Relaxed point defects in Hf3Sn7O20 (Cmmm)

Each is one defect in a periodic cell, named by the atoms that it adds and removes. Nearby atoms may have rearranged, and its site needn't be the most stable one. Unless it was free, the lattice is the bulk crystal's, which may come from another functional.

Hf in place of one O atom (Hf13O79Sn28, charge +2), loosely relaxed in r2SCAN:
120
Lattice="6.7741 -6.7604 0 -6.7741 -6.7604 0 0 0 -16.0465" pbc="T T T"
O -0.051 -8.861 -15.991
O -3.375 -8.065 -16.018
O 3.398 -8.069 -16.027
O 0.006 -2.086 -16.015
Hf 0.043 -10.219 -14.48
O 2.087 -10.101 -14.454
Hf -3.431 -6.7 -14.47
O 1.287 -6.735 -14.456
Hf 3.335 -6.701 -14.51
Hf 0.029 -3.467 -14.501
O 2.071 -3.472 -14.49
O -2.035 -3.428 -14.49
O -2.016 -10.372 -14.439
O -5.499 -6.761 -14.383
O 5.423 -6.693 -14.427
O -1.36 -6.611 -14.432
O -3.218 -8.252 -13.137
Sn 3.491 -10.019 -12.91
O -0.044 -8.79 -12.924
O 3.373 -8.036 -12.881
Sn -0.027 -6.737 -12.863
Sn 3.362 -3.485 -12.902
Sn 6.614 -6.886 -12.81
O 3.301 -5.472 -12.799
O -3.621 -5.305 -12.821
O 0.028 -4.712 -12.795
O -0.042 -2.143 -12.846
O 0.242 -11.431 -12.61
O -2.148 -9.98 -11.224
O 2.084 -10.044 -11.219
Sn -0.13 -9.84 -11.224
Sn -3.263 -7.482 -11.234
O -1.302 -6.901 -11.225
O 1.25 -6.849 -11.223
Sn 3.268 -6.796 -11.227
O 5.281 -6.789 -11.23
Hf -4.922 -5.344 -11.235
O -2.073 -3.372 -11.226
Sn 0.013 -3.411 -11.222
O 2.099 -3.238 -11.221
O 0.203 -11.403 -9.809
Sn 6.647 -6.868 -9.655
O 3.373 -8.04 -9.585
Sn -0.03 -6.727 -9.583
O 3.302 -5.483 -9.635
O -3.631 -5.325 -9.625
O 0.029 -4.7 -9.633
O -0.047 -2.141 -9.607
Sn 3.491 -10.034 -9.544
O -0.036 -8.785 -9.534
Sn 3.366 -3.486 -9.546
O -3.189 -8.237 -9.35
O -5.493 -6.789 -8.061
O -2.018 -10.346 -8.018
Sn 0.042 -10.178 -8.005
O 2.094 -10.074 -8.005
O 1.285 -6.76 -8.003
Sn -3.428 -6.732 -7.995
Sn 3.349 -6.741 -7.98
O 5.434 -6.72 -8.042
O -1.358 -6.635 -8.019
O -2.036 -3.415 -7.97
Sn 0.027 -3.427 -7.979
O 2.077 -3.434 -7.973
O 0.064 -11.477 -6.425
Sn -3.346 -10.144 -6.397
Sn 3.384 -10.141 -6.385
O -0.047 -8.842 -6.433
O -3.366 -8.08 -6.42
O 3.409 -8.077 -6.421
Sn -0.033 -6.777 -6.402
O 3.367 -5.451 -6.399
O -3.437 -5.444 -6.409
O 0.011 -4.713 -6.393
O -0.003 -2.079 -6.426
Sn 0.001 -0.02 -6.42
O -2.049 -10.174 -4.809
Sn 0.009 -10.151 -4.821
O 2.067 -10.131 -4.81
O -5.461 -6.782 -4.822
Sn -3.402 -6.778 -4.813
O -1.337 -6.757 -4.811
O 1.31 -6.791 -4.824
Sn 3.378 -6.771 -4.816
O 5.45 -6.75 -4.833
O -2.054 -3.405 -4.818
Sn 0.017 -3.389 -4.814
O 2.081 -3.382 -4.822
O 0.014 -11.468 -3.207
O -0.006 -8.826 -3.229
O -3.388 -8.103 -3.223
O 3.401 -8.098 -3.233
Sn 0 -6.767 -3.227
Sn 6.76 -6.764 -3.231
O -3.405 -5.453 -3.21
O 3.372 -5.456 -3.21
O 0.022 -4.708 -3.205
Sn -3.371 -3.398 -3.23
Sn 3.385 -3.401 -3.226
O -0.003 -2.062 -3.231
O -2.051 -10.141 -1.628
Hf 0.01 -10.13 -1.633
O 2.072 -10.1 -1.63
O -5.468 -6.812 -1.614
Hf -3.403 -6.791 -1.629
O -1.335 -6.794 -1.625
O 1.303 -6.821 -1.6
Hf 3.378 -6.793 -1.634
O 5.453 -6.783 -1.604
O -2.056 -3.371 -1.621
Hf 0.018 -3.365 -1.631
O 2.086 -3.358 -1.601
Hf 3.383 -10.138 -0.051
O 3.367 -5.446 -0.062
O 0 -4.719 -0.058
O 0.067 -11.478 -0.035
Hf -3.336 -10.132 -0.029
Hf -0.045 -6.782 -0.027
O -3.436 -5.443 -0.043
Hf 0.005 -0.025 -0.019

Hf in place of one O atom (Hf13O79Sn28, charge +4), loosely relaxed in r2SCAN:
120
Lattice="6.7741 -6.7604 0 -6.7741 -6.7604 0 0 0 -16.0465" pbc="T T T"
O -0.1 -8.865 -15.955
O -3.335 -8.008 -15.966
O 3.546 -5.388 -15.976
O -0.16 -4.727 -15.993
O 1.406 -6.742 -14.605
O 1.985 -3.399 -14.555
Hf 0.109 -10.331 -14.532
O 2.076 -10.188 -14.464
Hf 3.53 -6.79 -14.473
O -5.483 -6.643 -14.51
Hf -3.536 -6.542 -14.547
Hf -0.105 -3.322 -14.486
O -2.126 -3.353 -14.388
O 5.538 -6.762 -14.284
O -2.103 -9.948 -14.181
O -1.318 -6.903 -14.177
Sn 0.48 -6.562 -12.881
O -0.015 -11.406 -12.79
Sn 3.35 -10.081 -12.808
O 0.215 -8.774 -12.796
Sn -1.722 -8.417 -12.81
O 3.282 -8.051 -12.801
O -3.667 -8.049 -12.8
O 3.166 -5.524 -12.811
O -3.476 -5.401 -12.817
O 0.087 -4.637 -12.821
Sn 2.952 -3.561 -12.838
O 0.038 -2.106 -12.801
Sn -6.592 -6.781 -12.658
O -2.112 -9.943 -11.401
O -1.429 -6.894 -11.363
O 2.09 -10.189 -11.179
Sn 3.42 -6.775 -11.155
O 5.428 -6.756 -11.205
O -2.129 -3.404 -11.211
Sn -0.101 -3.363 -11.176
Sn 0.086 -10.261 -11.138
O 1.332 -6.744 -11.112
Hf -3.503 -6.542 -11.14
O 1.975 -3.417 -11.127
O -0.072 -8.851 -9.663
O -3.524 -8.015 -9.701
O -0.05 -11.48 -9.566
Sn -3.427 -10.084 -9.589
Sn 3.375 -10.076 -9.552
O 3.362 -8.041 -9.575
Sn -0.055 -6.787 -9.588
Sn 6.702 -6.791 -9.576
O -3.467 -5.397 -9.564
O 3.426 -5.389 -9.628
O -0.133 -4.732 -9.639
O -0.04 -2.084 -9.599
O -2.112 -10.066 -8.033
Sn -0.043 -10.12 -7.977
O 2.023 -10.102 -8.011
O -5.504 -6.766 -8.009
Sn -3.452 -6.772 -7.972
O -1.387 -6.8 -8.042
O 5.413 -6.762 -8.001
O 1.266 -6.745 -8.025
Sn 3.345 -6.712 -7.983
O -2.102 -3.367 -7.993
Sn -0.038 -3.404 -7.99
O 2.028 -3.379 -8.021
O -0.053 -11.453 -6.417
Sn 3.344 -10.115 -6.397
O -0.043 -8.812 -6.409
O -3.439 -8.067 -6.401
O 3.343 -8.051 -6.412
Sn -0.048 -6.756 -6.408
Sn 6.721 -6.763 -6.391
O -3.427 -5.426 -6.42
O 3.359 -5.418 -6.405
O -0.052 -4.701 -6.411
Sn 3.343 -3.363 -6.404
O -0.033 -2.067 -6.415
O -2.103 -10.126 -4.816
Sn -0.044 -10.148 -4.823
O 2.021 -10.133 -4.81
Sn 3.35 -6.75 -4.812
O 5.414 -6.759 -4.791
O -5.49 -6.739 -4.81
Sn -3.427 -6.726 -4.821
O -1.366 -6.748 -4.816
O 1.288 -6.746 -4.823
O -2.107 -3.359 -4.803
Sn -0.044 -3.367 -4.817
O 2.018 -3.376 -4.817
O -0.022 -11.45 -3.189
Sn 3.337 -10.111 -3.231
O -0.008 -8.803 -3.229
O -3.455 -8.07 -3.227
O 3.322 -8.047 -3.178
Sn -0.023 -6.754 -3.248
Sn 6.757 -6.761 -3.216
O -3.435 -5.418 -3.192
O 3.328 -5.407 -3.203
O -0.007 -4.706 -3.207
Sn 3.339 -3.359 -3.246
O 0.005 -2.069 -3.185
Hf -0.032 -10.094 -1.66
Hf -3.425 -6.777 -1.663
O -2.081 -3.354 -1.651
O -2.099 -10.066 -1.644
O 2.034 -10.092 -1.566
O -5.485 -6.768 -1.555
O -1.347 -6.807 -1.641
O 1.275 -6.754 -1.55
O 5.416 -6.755 -1.637
Hf 3.36 -6.692 -1.627
Hf -0.02 -3.417 -1.633
O 2.063 -3.371 -1.538
O -0.112 -11.475 -0.053
Hf 3.427 -10.074 -0.074
Hf -0.071 -6.794 -0.052
O -3.321 -5.387 -0.064
Hf -3.355 -10.078 -0.045
O 3.463 -8.037 -0.003
Hf 6.674 -6.792 -0.029
O -0.08 -2.071 -0.012

Hf in place of one O atom (Hf13O79Sn28, charge +6), loosely relaxed in r2SCAN:
120
Lattice="6.7741 -6.7604 0 -6.7741 -6.7604 0 0 0 -16.0465" pbc="T T T"
O 5.39 -6.768 -14.574
Hf 0.016 -10.15 -14.503
O 2.075 -10.153 -14.456
O -5.481 -6.794 -14.488
Hf -3.419 -6.791 -14.5
O 1.298 -6.809 -14.475
Hf 3.331 -6.793 -14.526
Hf 0.02 -3.402 -14.503
O -2.046 -10.151 -14.442
O -1.358 -6.778 -14.405
O -2.055 -3.423 -14.424
O 2.08 -3.37 -14.446
Sn 6.646 -6.793 -13.057
Sn -3.358 -10.152 -12.878
Sn 3.365 -10.147 -12.881
Sn 0.034 -6.806 -12.895
O 3.421 -5.447 -12.888
O 0.042 -4.744 -12.879
O 0.114 -11.55 -12.827
O 0.012 -8.866 -12.823
O -3.452 -8.077 -12.77
O 3.436 -8.09 -12.836
O -3.539 -5.469 -12.763
O 0.06 -2.032 -12.809
O 5.518 -6.72 -11.355
Sn 0.034 -10.217 -11.29
O 1.365 -6.799 -11.26
Sn -3.179 -6.749 -11.279
Sn 3.383 -6.716 -11.326
O -2.017 -3.501 -11.297
Sn 0.04 -3.46 -11.319
O 2.076 -3.45 -11.273
O -2.032 -10.218 -11.215
O 2.118 -10.107 -11.172
O -1.219 -6.708 -11.212
O -3.454 -8.102 -9.763
O 0.196 -11.695 -9.68
O 0.005 -8.838 -9.746
O 3.727 -7.965 -9.658
Sn 0.116 -6.721 -9.686
Sn 3.341 -3.449 -9.706
Sn -3.212 -3.223 -9.725
O -0.015 -2.112 -9.7
Sn 6.289 -6.957 -9.573
O 3.427 -5.483 -9.633
O 0.019 -4.7 -9.631
O -3.594 -5.507 -9.535
Hf 1.57 -11.808 -8.184
O -2.18 -10.044 -8.052
O 2.11 -9.886 -8.124
O -5.572 -7.017 -8.057
O -1.205 -7.045 -8.059
O -2.049 -3.416 -8.061
O 2.081 -3.339 -8.065
Sn -0.286 -9.551 -7.952
Sn -3.203 -7.118 -8.044
O 1.292 -6.88 -8.035
Sn 3.306 -6.741 -8
Sn 0.044 -3.406 -8.049
O 5.367 -6.673 -7.871
O 0.186 -11.333 -6.745
O -3.639 -5.475 -6.735
O 0.022 -4.688 -6.475
O -3.392 -8.127 -6.365
O 3.418 -8.036 -6.417
O 3.268 -5.46 -6.434
Sn 3.313 -3.443 -6.382
Sn -3.269 -3.282 -6.395
O -0.087 -2.162 -6.428
Sn 0.037 -6.672 -6.348
Sn -0.104 -0.179 -6.33
O 0.027 -8.715 -6.241
O -2.031 -10.237 -4.901
O 2.097 -10.208 -4.909
O -5.492 -6.712 -4.892
O -1.38 -6.649 -4.878
Sn 0.035 -10.177 -4.783
Sn -3.429 -6.752 -4.808
O 1.301 -6.724 -4.787
Sn 3.344 -6.737 -4.78
O 5.412 -6.671 -4.819
O -2.05 -3.49 -4.83
Sn 0.01 -3.445 -4.779
O 2.057 -3.382 -4.809
O -0.015 -8.828 -3.25
O -3.372 -8.098 -3.271
O 3.377 -8.114 -3.265
O -0.029 -2.057 -3.271
O 0.032 -11.478 -3.236
Sn -3.352 -10.152 -3.219
Sn -0.044 -6.777 -3.206
Sn 6.746 -6.767 -3.22
O -3.441 -5.458 -3.246
O 3.37 -5.439 -3.214
O 0 -4.728 -3.207
Sn -3.399 -3.408 -3.216
O -5.461 -6.803 -1.673
O 5.423 -6.771 -1.654
O 2.07 -10.15 -1.625
O -2.053 -10.143 -1.629
Hf 0.011 -10.127 -1.608
Hf -3.404 -6.801 -1.622
O -1.354 -6.784 -1.631
O 1.283 -6.803 -1.617
Hf 3.342 -6.796 -1.626
O -2.061 -3.411 -1.644
Hf 0.012 -3.37 -1.623
O 2.075 -3.355 -1.638
Hf -0.008 -0.008 -0.108
O 0.012 -11.467 -0.027
O -0.013 -8.837 -0.001
O -3.397 -8.091 -0.005
O 3.378 -8.107 -0.033
Hf -0.05 -6.764 -0.032
O -3.403 -5.48 -0.014
O 3.341 -5.468 -0.036
O 0.004 -4.701 -0.021
Hf -3.356 -3.408 -0.034
Hf 3.387 -3.411 -0.034
O -0.016 -2.076 -0.016

Hf in place of one O atom (Hf13O79Sn28, charge +3, atomic moments summing to 0.9 μB), loosely relaxed in r2SCAN:
120
Lattice="6.7741 -6.7604 0 -6.7741 -6.7604 0 0 0 -16.0465" pbc="T T T"
O -0.042 -8.861 -15.987
O -3.381 -8.063 -16.004
O 3.384 -8.072 -16.022
O 0.008 -2.083 -16.01
Hf 0.041 -10.212 -14.495
Hf -3.432 -6.691 -14.488
O 1.283 -6.739 -14.451
Hf 3.324 -6.7 -14.518
O 5.409 -6.688 -14.462
Hf 0.031 -3.471 -14.508
O 2.073 -3.473 -14.485
O -2.034 -3.444 -14.486
O -2.018 -10.349 -14.422
O 2.093 -10.127 -14.428
O -5.505 -6.746 -14.381
O -1.367 -6.622 -14.419
O -3.271 -8.229 -13.096
Sn 3.506 -10.019 -12.91
O -0.046 -8.796 -12.922
O 3.409 -8.031 -12.871
Sn 6.598 -6.893 -12.873
Sn -0.021 -6.734 -12.862
Sn 3.353 -3.487 -12.9
O 3.324 -5.476 -12.79
O -3.616 -5.343 -12.765
O 0.032 -4.709 -12.793
O -0.035 -2.135 -12.843
O 0.24 -11.47 -12.593
O -2.16 -9.959 -11.223
O 2.083 -10.009 -11.218
Sn -0.152 -9.829 -11.225
Sn -3.253 -7.473 -11.237
O -1.315 -6.893 -11.224
O 1.258 -6.855 -11.223
Sn 3.294 -6.795 -11.226
O 5.356 -6.783 -11.235
Hf -4.95 -5.275 -11.228
O -2.07 -3.381 -11.226
Sn 0.018 -3.41 -11.222
O 2.097 -3.233 -11.221
O 0.214 -11.422 -9.817
O -3.619 -5.366 -9.668
O 3.412 -8.037 -9.594
Sn 6.646 -6.879 -9.607
Sn -0.018 -6.724 -9.584
O 3.329 -5.487 -9.643
O 0.033 -4.697 -9.634
O -0.042 -2.138 -9.607
O -0.043 -8.789 -9.534
Sn 3.355 -3.488 -9.548
Sn -3.265 -3.274 -9.543
O -3.258 -8.214 -9.383
O -5.494 -6.78 -8.053
O -2.022 -10.318 -8.031
Sn 0.042 -10.173 -7.999
O 2.101 -10.098 -8.026
O 1.289 -6.765 -8.007
Sn -3.426 -6.73 -7.985
Sn 3.347 -6.742 -7.976
O 5.429 -6.714 -8.022
O -1.359 -6.649 -8.03
O -2.033 -3.43 -7.971
Sn 0.029 -3.43 -7.973
O 2.078 -3.435 -7.976
O 0.061 -11.476 -6.427
Sn -3.345 -10.146 -6.395
Sn 3.383 -10.142 -6.384
O -0.037 -8.842 -6.435
O -3.367 -8.082 -6.425
O 3.402 -8.082 -6.425
Sn -0.034 -6.778 -6.402
O 3.368 -5.451 -6.401
O -3.439 -5.444 -6.409
O 0.013 -4.718 -6.395
O -0.003 -2.079 -6.427
Sn 0.001 -0.02 -6.405
O -2.048 -10.173 -4.809
Sn 0.01 -10.15 -4.82
O 2.067 -10.135 -4.81
O -5.46 -6.782 -4.818
Sn -3.4 -6.78 -4.813
O -1.338 -6.758 -4.813
O 1.308 -6.79 -4.825
Sn 3.373 -6.773 -4.817
O 5.444 -6.75 -4.83
O -2.054 -3.407 -4.818
Sn 0.017 -3.392 -4.815
O 2.08 -3.382 -4.823
O 0.011 -11.47 -3.207
O -0.006 -8.825 -3.229
O -3.387 -8.106 -3.224
O 3.398 -8.1 -3.232
Sn -0.001 -6.766 -3.229
Sn 6.757 -6.766 -3.234
O -3.401 -5.455 -3.207
O 3.367 -5.458 -3.208
O 0.021 -4.709 -3.201
Sn -3.37 -3.399 -3.231
Sn 3.384 -3.404 -3.227
O -0.006 -2.063 -3.231
O -2.052 -10.136 -1.625
Hf 0.01 -10.131 -1.642
O 2.071 -10.103 -1.628
O -5.467 -6.813 -1.622
Hf -3.401 -6.796 -1.637
O -1.337 -6.799 -1.623
O 1.298 -6.822 -1.596
Hf 3.371 -6.794 -1.639
O 5.448 -6.785 -1.607
O -2.057 -3.37 -1.614
Hf 0.018 -3.364 -1.634
O 2.086 -3.353 -1.597
Hf 3.381 -10.135 -0.056
O 3.363 -5.445 -0.06
O 0 -4.721 -0.056
O 0.064 -11.475 -0.036
Hf -3.337 -10.135 -0.034
Hf -0.05 -6.78 -0.031
O -3.441 -5.443 -0.045
Hf 0.004 -0.023 -0.045

Hf in place of one O atom (Hf13O79Sn28, charge +1, atomic moments summing to 0.8 μB), loosely relaxed in r2SCAN:
120
Lattice="6.7741 -6.7604 0 -6.7741 -6.7604 0 0 0 -16.0465" pbc="T T T"
O -0.052 -8.857 -15.998
O -3.327 -8.07 -16.032
O 3.426 -8.068 -16.029
O -0.026 -2.098 -16.025
Hf 0.035 -10.226 -14.46
O 2.081 -10.102 -14.476
O -5.446 -6.786 -14.534
Hf -3.416 -6.689 -14.476
O 1.313 -6.72 -14.476
Hf 3.372 -6.706 -14.492
O -2.048 -3.451 -14.48
Hf 0.016 -3.483 -14.508
O 2.065 -3.462 -14.496
O -2.028 -10.355 -14.44
O 5.455 -6.707 -14.397
O -1.338 -6.597 -14.439
O -3.22 -8.236 -13.132
Sn 3.465 -10.04 -12.898
O -0.049 -8.749 -12.939
O 3.349 -8.049 -12.885
Sn -0.002 -6.728 -12.868
Sn 3.358 -3.475 -12.898
O -0.067 -2.198 -12.87
O 3.301 -5.467 -12.798
O -3.648 -5.316 -12.827
O 0.041 -4.722 -12.796
Sn -0.055 -0.175 -12.804
O 0.205 -11.31 -12.624
O -2.153 -9.979 -11.226
O 2.084 -10.034 -11.215
Sn -0.133 -9.8 -11.23
Sn -3.27 -7.436 -11.234
O -1.3 -6.886 -11.229
O 1.268 -6.845 -11.219
Sn 3.298 -6.799 -11.223
O 5.296 -6.841 -11.222
Hf -5.023 -5.341 -11.234
O -2.076 -3.384 -11.226
Sn 0 -3.421 -11.222
O 2.086 -3.249 -11.221
O 0.164 -11.332 -9.797
Sn 3.471 -10.053 -9.554
O 3.355 -8.052 -9.575
Sn -0.022 -6.722 -9.585
O 3.305 -5.478 -9.631
O -3.645 -5.331 -9.62
O 0.028 -4.707 -9.629
Sn 3.365 -3.477 -9.552
O -0.058 -2.171 -9.594
Sn -0.092 -0.134 -9.632
O -0.045 -8.756 -9.526
O -3.19 -8.228 -9.355
O -2.027 -10.331 -8.013
Sn 0.035 -10.175 -8.014
O 2.085 -10.073 -7.994
O -5.477 -6.811 -7.979
O 1.29 -6.751 -7.994
Sn -3.429 -6.725 -7.994
Sn 3.356 -6.743 -7.984
O 5.438 -6.731 -8.03
O -1.356 -6.63 -8.016
O -2.046 -3.422 -7.973
Sn 0.017 -3.433 -7.973
O 2.072 -3.433 -7.973
O 0.049 -11.473 -6.42
Sn -3.349 -10.144 -6.401
Sn 3.383 -10.14 -6.389
O -0.05 -8.842 -6.431
O -3.347 -8.083 -6.414
O 3.408 -8.077 -6.416
Sn -0.034 -6.78 -6.405
O 3.371 -5.452 -6.396
O -3.425 -5.441 -6.398
O 0.01 -4.718 -6.387
O -0.016 -2.086 -6.415
Sn -0.007 -0.021 -6.406
O -2.053 -10.177 -4.806
Sn 0.005 -10.154 -4.821
O 2.064 -10.131 -4.811
O -5.459 -6.782 -4.812
Sn -3.398 -6.779 -4.814
O -1.333 -6.757 -4.808
O 1.31 -6.792 -4.824
Sn 3.377 -6.772 -4.814
O 5.448 -6.75 -4.82
O -2.059 -3.403 -4.814
Sn 0.013 -3.393 -4.813
O 2.078 -3.383 -4.824
O 0.019 -11.466 -3.206
O -0.006 -8.831 -3.229
O -3.386 -8.104 -3.226
O 3.39 -8.099 -3.232
Sn 0.003 -6.772 -3.226
O -3.405 -5.454 -3.211
O 3.363 -5.455 -3.211
O 0.024 -4.712 -3.208
Sn -3.379 -3.399 -3.229
Sn 3.381 -3.401 -3.226
O 0.004 -2.065 -3.235
Sn -0.002 -0.003 -3.225
O -2.055 -10.147 -1.635
Hf 0.006 -10.131 -1.621
O 2.069 -10.103 -1.624
O -5.464 -6.815 -1.611
Hf -3.4 -6.795 -1.624
O -1.328 -6.796 -1.635
O 1.311 -6.823 -1.604
Hf 3.381 -6.791 -1.628
O 5.447 -6.785 -1.634
O -2.058 -3.366 -1.635
Hf 0.014 -3.365 -1.632
O 2.084 -3.357 -1.601
O -3.396 -5.437 -0.062
O 3.393 -5.449 -0.057
O 0.001 -4.726 -0.079
O 0.035 -11.475 -0.036
Hf -3.335 -10.129 -0.025
Hf -0.038 -6.79 -0.023
Hf -3.382 -3.376 -0.045
Hf -0.018 -0.028 -0.01

Hf in place of one O atom (Hf13O79Sn28, charge +5, atomic moments summing to 0.6 μB), loosely relaxed in r2SCAN:
120
Lattice="6.7741 -6.7604 0 -6.7741 -6.7604 0 0 0 -16.0465" pbc="T T T"
O 3.486 -5.391 -15.99
O -0.16 -4.729 -15.989
O -0.094 -8.871 -15.937
O -3.36 -8.01 -15.946
Hf 0.13 -10.346 -14.544
O 2.084 -10.188 -14.454
Hf 3.438 -6.791 -14.503
O -5.528 -6.654 -14.482
O 1.351 -6.729 -14.55
Hf -3.571 -6.543 -14.534
O 1.984 -3.395 -14.538
Hf -0.102 -3.338 -14.502
O 5.461 -6.755 -14.376
O -2.119 -3.346 -14.385
O -2.101 -9.989 -14.193
O -1.352 -6.9 -14.174
Sn -1.727 -8.46 -12.873
O 0.03 -11.462 -12.777
Sn 3.355 -10.077 -12.807
O 0.208 -8.806 -12.8
O -3.658 -8.035 -12.769
O 3.332 -8.045 -12.796
Sn 0.403 -6.552 -12.833
O 3.22 -5.528 -12.805
O -3.501 -5.4 -12.801
O 0.095 -4.607 -12.808
Sn 2.938 -3.58 -12.824
O 0.059 -2.066 -12.791
Sn -0.005 -0.026 -12.815
O -2.097 -9.945 -11.414
O -1.345 -6.889 -11.395
O 2.096 -10.154 -11.178
Sn 3.429 -6.772 -11.159
O 5.492 -6.758 -11.206
O -2.12 -3.423 -11.21
Sn -0.095 -3.347 -11.163
Sn 0.094 -10.256 -11.141
O 1.35 -6.741 -11.11
Hf -3.348 -6.53 -11.135
O 1.979 -3.418 -11.112
O -0.064 -8.854 -9.66
O -3.499 -8.003 -9.711
O -0.025 -11.497 -9.58
Sn -3.412 -10.078 -9.587
O 3.413 -8.03 -9.579
Sn -0.014 -6.79 -9.567
O -3.446 -5.39 -9.563
O 3.472 -5.391 -9.637
O -0.122 -4.728 -9.636
O -0.023 -2.063 -9.597
Sn 3.38 -10.07 -9.547
Sn 6.654 -6.79 -9.509
O -2.101 -10.068 -8.033
Sn -0.033 -10.119 -7.975
O 2.029 -10.095 -8.014
O -5.505 -6.762 -8.009
Sn -3.446 -6.766 -7.97
O -1.374 -6.799 -8.046
O 5.401 -6.755 -7.953
O 1.282 -6.744 -8.011
Sn 3.343 -6.706 -7.973
O -2.092 -3.355 -7.993
Sn -0.03 -3.407 -7.983
O 2.037 -3.381 -8.029
O -0.044 -11.452 -6.418
Sn 3.349 -10.112 -6.396
O -0.038 -8.81 -6.41
O -3.44 -8.063 -6.405
O 3.337 -8.049 -6.411
Sn -0.05 -6.756 -6.398
Sn 6.737 -6.761 -6.367
O -3.424 -5.424 -6.421
O 3.353 -5.412 -6.401
O -0.046 -4.703 -6.409
Sn 3.345 -3.359 -6.402
O -0.021 -2.064 -6.416
O -2.099 -10.123 -4.817
Sn -0.041 -10.144 -4.823
O 2.022 -10.139 -4.811
O 5.411 -6.758 -4.791
O -5.484 -6.736 -4.799
Sn -3.423 -6.723 -4.818
O -1.369 -6.748 -4.812
O 1.284 -6.745 -4.817
Sn 3.345 -6.749 -4.814
O -2.104 -3.359 -4.803
Sn -0.042 -3.368 -4.817
O 2.019 -3.368 -4.815
O -0.031 -11.45 -3.188
Sn 3.336 -10.114 -3.233
O -0.01 -8.802 -3.226
O -3.448 -8.068 -3.223
O 3.313 -8.049 -3.183
Sn -0.031 -6.754 -3.245
Sn 6.745 -6.759 -3.225
O -3.429 -5.42 -3.185
O 3.321 -5.405 -3.205
O -0.011 -4.708 -3.205
Sn 3.343 -3.356 -3.248
O -0.004 -2.065 -3.185
Hf -0.03 -10.094 -1.666
Hf -3.426 -6.777 -1.662
O -2.099 -10.068 -1.633
O 2.033 -10.101 -1.567
O -5.49 -6.774 -1.574
O -1.357 -6.81 -1.63
O 5.396 -6.76 -1.643
Hf 3.335 -6.698 -1.641
O -2.081 -3.354 -1.646
Hf -0.022 -3.414 -1.645
O 1.257 -6.756 -1.544
O 2.057 -3.361 -1.547
O -0.09 -11.485 -0.061
Hf -3.373 -10.082 -0.055
Hf 3.428 -10.08 -0.079
Hf -0.087 -6.8 -0.051
Hf 6.67 -6.799 -0.086
O 3.403 -8.044 -0.014
O -3.351 -5.392 -0.048
O -0.071 -2.072 -0.009

Sn in place of one O atom (Hf12O79Sn29, charge +2), loosely relaxed in r2SCAN:
120
Lattice="6.7741 -6.7604 0 -6.7741 -6.7604 0 0 0 -16.0465" pbc="T T T"
O -0.058 -8.82 -16.029
O 0.034 -2.057 -16.043
O -2.051 -10.301 -14.47
Hf 0.001 -10.144 -14.483
Hf 3.345 -6.767 -14.528
O 5.405 -6.765 -14.507
Hf -3.407 -6.731 -14.479
O 1.309 -6.734 -14.468
O 2.041 -3.51 -14.507
O -2.053 -3.359 -14.478
Hf 0.001 -3.388 -14.489
O 2.059 -10.097 -14.448
O -5.498 -6.731 -14.399
O -1.333 -6.685 -14.401
O -3.329 -8.29 -13.174
Sn 6.6 -6.768 -12.907
Sn 0.067 -6.717 -12.861
O -3.521 -5.351 -12.92
Sn 3.321 -3.529 -12.932
Sn -3.329 -3.328 -12.896
O -0.016 -11.441 -12.758
O 0.004 -8.795 -12.839
O 3.355 -8.083 -12.847
O 3.436 -5.509 -12.813
O 0.023 -4.667 -12.814
O 0.038 -2.038 -12.818
O 2.057 -10.372 -11.212
Sn -0.063 -10.032 -11.222
O -2.151 -9.825 -11.225
Sn -2.907 -7.724 -11.242
O -1.166 -6.768 -11.22
O 1.354 -6.753 -11.224
Sn 3.368 -6.818 -11.225
O 5.421 -6.806 -11.229
Sn -4.671 -5.796 -11.218
Sn 0 -3.366 -11.223
O 2.1 -3.35 -11.225
O -2.086 -3.346 -11.226
O -0.058 -11.406 -9.658
O 0.013 -8.792 -9.611
O 3.364 -8.078 -9.604
Sn 6.642 -6.757 -9.564
Sn 0.07 -6.712 -9.584
O 3.425 -5.508 -9.631
O 0.023 -4.658 -9.622
Sn -3.323 -3.334 -9.554
O 0.026 -2.049 -9.628
O -3.489 -5.371 -9.538
Sn 3.318 -3.514 -9.518
O -3.341 -8.258 -9.326
O -2.069 -10.267 -7.987
Sn -0.006 -10.125 -7.998
O 2.064 -10.087 -8.012
Sn 3.359 -6.773 -7.968
O 5.415 -6.767 -7.978
O -5.497 -6.735 -8.029
Sn -3.405 -6.742 -7.976
O -1.32 -6.706 -8.044
O 1.316 -6.743 -7.987
O 2.04 -3.485 -7.95
O -2.054 -3.353 -7.978
Sn -0.001 -3.371 -7.988
Sn 0.004 -13.507 -6.388
O 0.023 -11.446 -6.416
Sn -3.378 -10.143 -6.38
Sn 3.361 -10.141 -6.39
O -0.044 -8.812 -6.422
O -3.397 -8.073 -6.401
O 3.373 -8.084 -6.404
Sn -0.042 -6.746 -6.4
O 3.374 -5.455 -6.399
O -3.409 -5.44 -6.402
O -0.036 -4.688 -6.408
O 0.01 -2.05 -6.416
O -2.069 -10.151 -4.802
Sn -0.01 -10.131 -4.815
O 2.049 -10.132 -4.809
O -5.464 -6.754 -4.805
Sn -3.404 -6.764 -4.803
O -1.344 -6.752 -4.808
O 1.299 -6.762 -4.826
Sn 3.365 -6.765 -4.813
O 5.437 -6.75 -4.823
O -2.077 -3.378 -4.819
Sn -0.013 -3.374 -4.816
O 2.054 -3.384 -4.814
O -0.01 -11.455 -3.211
O -0.012 -8.808 -3.22
O -3.397 -8.096 -3.22
O 3.378 -8.086 -3.226
Sn 6.744 -6.751 -3.23
Sn -0.005 -6.75 -3.228
O -3.399 -5.437 -3.214
O 3.367 -5.447 -3.217
O -0.007 -4.694 -3.213
Sn -3.389 -3.383 -3.228
Sn 3.368 -3.392 -3.225
O -0.018 -2.05 -3.222
O -2.068 -10.151 -1.631
Hf -0.005 -10.125 -1.633
O 2.056 -10.119 -1.629
O -5.465 -6.77 -1.641
Hf -3.399 -6.777 -1.636
O -1.338 -6.765 -1.628
O 1.295 -6.77 -1.601
Hf 3.368 -6.769 -1.637
O 5.444 -6.761 -1.604
O -2.074 -3.365 -1.616
Hf -0.005 -3.366 -1.629
O 2.061 -3.386 -1.617
Hf -6.746 -6.755 -0.052
O 0.047 -11.449 -0.016
Hf -3.368 -10.139 -0.044
Hf 3.363 -10.149 -0.045
O -3.403 -8.076 -0.016
O 3.362 -8.083 -0.017
Hf -0.057 -6.748 -0.03
O 3.366 -5.461 -0.036
O -3.416 -5.448 -0.038
O -0.045 -4.688 -0.019
